Relaxed structures: Immm V3B4(001) on Pm-3m BaSnO3(110)

8 cells of V3B4(001) on 3 of BaSnO3(110), with [100] along [1-10]; the film is strained by +2.3% and −1.7% in the plane and −0.1% along its normal. The learned potential PET-MAD placed the film on the substrate, for up to three pairs of terminations. DFT then relaxed up to 6 Å on each side of the interface, with the rest of the substrate held and the rest of the film rigid, and the same atoms of each slab alone.

The interface (64 B, 21 Ba, 63 O, 21 Sn and 48 V atoms), relaxed in r2SCAN+rVV10:
217
Lattice="0 5.8312 0 -12.3698 0 0 0 0 46.08" pbc="T T F"
O -10.307 4.471 6.554
O -6.184 4.471 6.554
O -2.061 4.471 6.554
Ba -8.245 5.684 7.562
Ba -4.122 5.684 7.562
Ba 0.001 5.684 7.562
O -8.245 2.621 7.706
O -4.122 2.621 7.706
O 0.001 2.621 7.706
Sn -10.307 2.974 7.803
Sn -6.183 2.974 7.803
Sn -2.06 2.974 7.803
O -10.308 1.304 9.002
O -6.185 1.304 9.002
O -2.061 1.304 9.002
O -10.312 4.23 9.374
O -6.188 4.23 9.374
O -2.065 4.23 9.374
O -8.247 0.017 10.633
O -4.124 0.017 10.633
O -0.001 0.017 10.633
Sn -10.309 5.826 10.637
Sn -6.185 5.826 10.637
Sn -2.062 5.826 10.637
Ba -8.249 2.889 10.684
Ba -4.126 2.889 10.684
Ba -0.003 2.889 10.684
O -10.308 1.458 12.106
O -6.185 1.458 12.106
O -2.062 1.458 12.106
O -10.308 4.373 12.106
O -6.185 4.373 12.106
O -2.062 4.373 12.106
Ba -8.246 0 13.564
Ba -4.123 0 13.564
Ba 0 0 13.564
Sn -10.308 2.916 13.564
O -8.246 2.916 13.564
Sn -6.185 2.916 13.564
O -4.123 2.916 13.564
Sn -2.062 2.916 13.564
O 0 2.916 13.564
O -10.308 1.458 15.022
O -6.185 1.458 15.022
O -2.062 1.458 15.022
O -10.308 4.373 15.022
O -6.185 4.373 15.022
O -2.062 4.373 15.022
Sn -10.308 0 16.479
O -8.246 0 16.479
Sn -6.185 0 16.479
O -4.123 0 16.479
Sn -2.062 0 16.479
O 0 0 16.479
Ba -8.246 2.916 16.479
Ba -4.123 2.916 16.479
Ba 0 2.916 16.479
O -10.308 1.458 17.937
O -6.185 1.458 17.937
O -2.062 1.458 17.937
O -10.308 4.373 17.937
O -6.185 4.373 17.937
O -2.062 4.373 17.937
Ba -8.246 0 19.395
Ba -4.123 0 19.395
Ba 0 0 19.395
Sn -10.308 2.916 19.395
O -8.246 2.916 19.395
Sn -6.185 2.916 19.395
O -4.123 2.916 19.395
Sn -2.062 2.916 19.395
O 0 2.916 19.395
O -10.308 1.458 20.853
O -6.185 1.458 20.853
O -2.062 1.458 20.853
O -10.308 4.373 20.853
O -6.185 4.373 20.853
O -2.062 4.373 20.853
Ba -8.267 2.913 22.238
Ba -4.105 2.913 22.238
Ba 0 2.888 22.24
O -8.217 0.044 22.309
Sn -6.186 0.035 22.301
O -4.154 0.045 22.309
Sn -10.283 5.806 22.327
Sn -2.088 5.807 22.327
O 0 5.74 22.373
O -10.25 1.429 23.779
O -2.121 1.43 23.779
O -9.99 4.283 23.817
O -2.382 4.284 23.816
O -6.186 4.433 23.831
O -6.187 1.578 23.909
O -0.002 3.306 24.797
Ba -8.303 0.123 25.134
Ba -4.069 0.123 25.134
Ba -0.002 0.172 25.058
Sn -10.488 3 25.423
Sn -1.886 3 25.422
Sn -6.188 3.115 25.366
O -7.738 2.375 26.381
O -4.642 2.37 26.383
O -10.45 4.998 26.445
O -1.924 4.999 26.444
O -6.187 4.877 26.65
V -7.726 2.127 28.223
V -4.656 2.126 28.223
V -10.761 5.002 28.168
V -1.621 5.001 28.167
V -10.793 2.112 28.269
V -1.589 2.112 28.269
V -7.548 4.967 28.259
V -4.835 4.967 28.259
B -0.006 0.628 28.824
B -0.006 3.563 28.847
B -9.218 0.63 28.866
B -3.165 0.629 28.865
B -9.245 3.554 28.913
B -3.138 3.554 28.913
B -6.192 0.656 28.96
B -6.191 3.51 29.014
B -9.285 2.085 29.797
B -3.097 2.085 29.797
B -0.006 2.091 29.76
B -9.243 5.013 29.782
B -3.14 5.013 29.782
B -0.006 5.013 29.772
B -6.192 2.074 29.855
B -6.191 5.007 29.873
V -10.828 0.628 30.663
V -7.742 0.629 30.699
V -4.64 0.629 30.699
V -1.555 0.628 30.663
V -7.741 3.545 30.703
V -4.642 3.545 30.703
V -10.832 3.554 30.668
V -1.551 3.554 30.668
B -9.286 2.089 31.536
B -3.097 2.089 31.536
B -0.007 2.091 31.515
B -9.285 5.007 31.533
B -3.098 5.007 31.533
B -0.007 5.008 31.524
B -6.192 2.086 31.571
B -6.191 5.007 31.57
B -9.289 0.632 32.478
B -6.191 0.632 32.501
B -3.094 0.632 32.478
B -0.007 0.633 32.464
B -9.289 3.549 32.477
B -6.191 3.547 32.499
B -3.095 3.549 32.477
B -0.007 3.549 32.465
V -10.83 2.091 33.128
V -7.738 2.091 33.128
V -4.645 2.091 33.128
V -1.553 2.091 33.128
V -10.83 5.007 33.128
V -7.738 5.007 33.128
V -4.645 5.007 33.128
V -1.553 5.007 33.128
V -9.285 0.633 34.781
V -6.193 0.633 34.781
V -3.1 0.633 34.781
V -0.008 0.633 34.781
V -9.285 3.548 34.781
V -6.193 3.548 34.781
V -3.1 3.548 34.781
V -0.008 3.548 34.781
B -10.831 2.09 35.432
B -7.738 2.09 35.432
B -4.646 2.09 35.432
B -1.554 2.09 35.432
B -10.831 5.006 35.432
B -7.738 5.006 35.432
B -4.646 5.006 35.432
B -1.554 5.006 35.432
B -10.831 0.632 36.37
B -7.739 0.632 36.37
B -4.646 0.632 36.37
B -1.554 0.632 36.37
B -10.831 3.548 36.37
B -7.739 3.548 36.37
B -4.646 3.548 36.37
B -1.554 3.548 36.37
V -9.284 2.091 37.2
V -6.191 2.091 37.2
V -3.099 2.091 37.2
V -0.006 2.091 37.2
V -9.284 5.006 37.2
V -6.191 5.006 37.2
V -3.099 5.006 37.2
V -0.006 5.006 37.2
B -10.832 0.633 38.094
B -7.74 0.633 38.094
B -4.647 0.633 38.094
B -1.555 0.633 38.094
B -10.832 3.549 38.094
B -7.74 3.549 38.094
B -4.647 3.549 38.094
B -1.555 3.549 38.094
B -10.833 2.089 39.077
B -7.741 2.089 39.077
B -4.648 2.089 39.077
B -1.556 2.089 39.077
B -10.833 5.005 39.077
B -7.741 5.005 39.077
B -4.648 5.005 39.077
B -1.556 5.005 39.077
V -9.288 0.633 39.566
V -6.195 0.633 39.566
V -3.103 0.633 39.566
V -0.01 0.633 39.566
V -9.288 3.549 39.566
V -6.195 3.549 39.566
V -3.103 3.549 39.566
V -0.01 3.549 39.566

The strained slab of Immm V3B4(001) alone (64 B and 48 V atoms), relaxed in r2SCAN+rVV10:
112
Lattice="0 5.8312 0 -12.3698 0 0 0 0 25.6" pbc="T T F"
V -10.834 2.094 7.156
V -7.741 2.094 7.156
V -4.649 2.094 7.156
V -1.556 2.093 7.156
V -10.834 5.009 7.156
V -7.741 5.009 7.156
V -4.649 5.009 7.156
V -1.556 5.01 7.156
B -9.287 0.636 7.69
B -6.195 0.636 7.69
B -3.102 0.636 7.69
B -0.01 0.636 7.69
B -9.287 3.551 7.69
B -6.195 3.551 7.69
B -3.102 3.551 7.69
B -0.01 3.551 7.69
B -9.287 2.094 8.635
B -6.195 2.094 8.635
B -3.102 2.094 8.635
B -0.01 2.094 8.635
B -9.287 5.009 8.635
B -6.195 5.009 8.635
B -3.102 5.009 8.635
B -0.01 5.009 8.635
V -10.833 0.636 9.534
V -7.74 0.636 9.534
V -4.648 0.636 9.534
V -1.556 0.636 9.534
V -10.833 3.551 9.534
V -7.74 3.551 9.534
V -4.648 3.551 9.534
V -1.556 3.551 9.534
B -9.287 2.094 10.377
B -6.194 2.094 10.377
B -3.102 2.094 10.377
B -0.009 2.094 10.377
B -9.287 5.009 10.377
B -6.194 5.009 10.377
B -3.102 5.009 10.377
B -0.009 5.009 10.377
B -9.287 0.636 11.317
B -6.194 0.636 11.317
B -3.102 0.636 11.317
B -0.009 0.636 11.317
B -9.287 3.551 11.317
B -6.194 3.551 11.317
B -3.102 3.551 11.317
B -0.009 3.551 11.317
V -10.833 2.094 11.971
V -7.741 2.094 11.971
V -4.648 2.094 11.971
V -1.556 2.094 11.971
V -10.833 5.009 11.971
V -7.741 5.009 11.971
V -4.648 5.009 11.971
V -1.556 5.009 11.971
V -9.288 0.635 13.623
V -6.195 0.635 13.623
V -3.103 0.635 13.623
V -0.011 0.635 13.623
V -9.288 3.551 13.623
V -6.195 3.551 13.623
V -3.103 3.551 13.623
V -0.011 3.551 13.623
B -10.834 2.093 14.275
B -7.741 2.093 14.275
B -4.649 2.093 14.275
B -1.556 2.093 14.275
B -10.834 5.008 14.275
B -7.741 5.008 14.275
B -4.649 5.008 14.275
B -1.556 5.008 14.275
B -10.834 0.635 15.213
B -7.742 0.635 15.213
B -4.649 0.635 15.213
B -1.557 0.635 15.213
B -10.834 3.55 15.213
B -7.742 3.55 15.213
B -4.649 3.55 15.213
B -1.557 3.55 15.213
V -9.287 2.093 16.042
V -6.194 2.093 16.042
V -3.102 2.093 16.042
V -0.009 2.093 16.042
V -9.287 5.009 16.042
V -6.194 5.009 16.042
V -3.102 5.009 16.042
V -0.009 5.009 16.042
B -10.835 0.635 16.937
B -7.743 0.635 16.937
B -4.65 0.635 16.937
B -1.558 0.635 16.937
B -10.835 3.551 16.937
B -7.743 3.551 16.937
B -4.65 3.551 16.937
B -1.558 3.551 16.937
B -10.836 2.092 17.92
B -7.744 2.092 17.92
B -4.651 2.092 17.92
B -1.559 2.092 17.92
B -10.836 5.007 17.92
B -7.744 5.007 17.92
B -4.651 5.007 17.92
B -1.559 5.007 17.92
V -9.29 0.635 18.408
V -6.198 0.635 18.408
V -3.106 0.635 18.408
V -0.013 0.635 18.408
V -9.29 3.551 18.408
V -6.198 3.551 18.408
V -3.106 3.551 18.408
V -0.013 3.551 18.408
